Relaxed structures from a DFT study of a 5-layer stack of GaSe in AbbA CaaC AbbA CaaC AbbA stacking; sites lettered from the bottom, anions in capitals

They can include metastable forms, forms that only their symmetry keeps from distorting, and reference structures, such as a clean host or a free molecule. Many lattices were held, and may come from another functional.

A free-standing sheet (10 Ga and 10 Se atoms), relaxed in r2SCAN+rVV10:
20
Lattice="3.2484 -1.8754 0 3.2484 1.8754 0 0 0 51" pbc="T T F"
Se 0 0 7.009
Ga 2.166 0 8.172
Ga 2.166 0 10.604
Se 0 0 11.767
Se 4.331 0 15.07
Ga 0 0 16.233
Ga 0 0 18.665
Se 4.331 0 19.827
Se 0 0 23.122
Ga 2.166 0 24.284
Ga 2.166 0 26.716
Se 0 0 27.878
Se 4.331 0 31.173
Ga 0 0 32.335
Ga 0 0 34.767
Se 4.331 0 35.93
Se 0 0 39.233
Ga 2.166 0 40.396
Ga 2.166 0 42.828
Se 0 0 43.991

A free-standing sheet (10 Ga and 10 Se atoms), relaxed in rev-vdW-DF2:
20
Lattice="3.2759 -1.8914 0 3.2759 1.8914 0 0 0 51" pbc="T T F"
Se 0 0 7.019
Ga 2.184 0 8.202
Ga 2.184 0 10.653
Se 0 0 11.837
Se 4.368 0 15.057
Ga 0 0 16.241
Ga 0 0 18.692
Se 4.368 0 19.877
Se 0 0 23.091
Ga 2.184 0 24.274
Ga 2.184 0 26.726
Se 0 0 27.909
Se 4.368 0 31.123
Ga 0 0 32.308
Ga 0 0 34.759
Se 4.368 0 35.943
Se 0 0 39.163
Ga 2.184 0 40.347
Ga 2.184 0 42.798
Se 0 0 43.981

A free-standing sheet (10 Ga and 10 Se atoms), relaxed in optB86b-vdW:
20
Lattice="3.2677 -1.8866 0 3.2677 1.8866 0 0 0 51" pbc="T T F"
Se 0 0 7.017
Ga 2.178 0 8.202
Ga 2.178 0 10.649
Se 0 0 11.836
Se 4.357 0 15.055
Ga 0 0 16.242
Ga 0 0 18.689
Se 4.357 0 19.876
Se 0 0 23.09
Ga 2.178 0 24.276
Ga 2.178 0 26.724
Se 0 0 27.91
Se 4.357 0 31.124
Ga 0 0 32.311
Ga 0 0 34.758
Se 4.357 0 35.945
Se 0 0 39.164
Ga 2.178 0 40.351
Ga 2.178 0 42.798
Se 0 0 43.983

A free-standing sheet (10 Ga and 10 Se atoms), relaxed in LDA:
20
Lattice="3.2099 -1.8532 0 3.2099 1.8532 0 0 0 51" pbc="T T F"
Se 0 0 7.454
Ga 2.14 0 8.621
Ga 2.14 0 11.025
Se 0 0 12.194
Se 4.28 0 15.29
Ga 0 0 16.46
Ga 0 0 18.865
Se 4.28 0 20.035
Se 0 0 23.129
Ga 2.14 0 24.297
Ga 2.14 0 26.703
Se 0 0 27.871
Se 4.28 0 30.965
Ga 0 0 32.135
Ga 0 0 34.54
Se 4.28 0 35.71
Se 0 0 38.806
Ga 2.14 0 39.975
Ga 2.14 0 42.379
Se 0 0 43.546
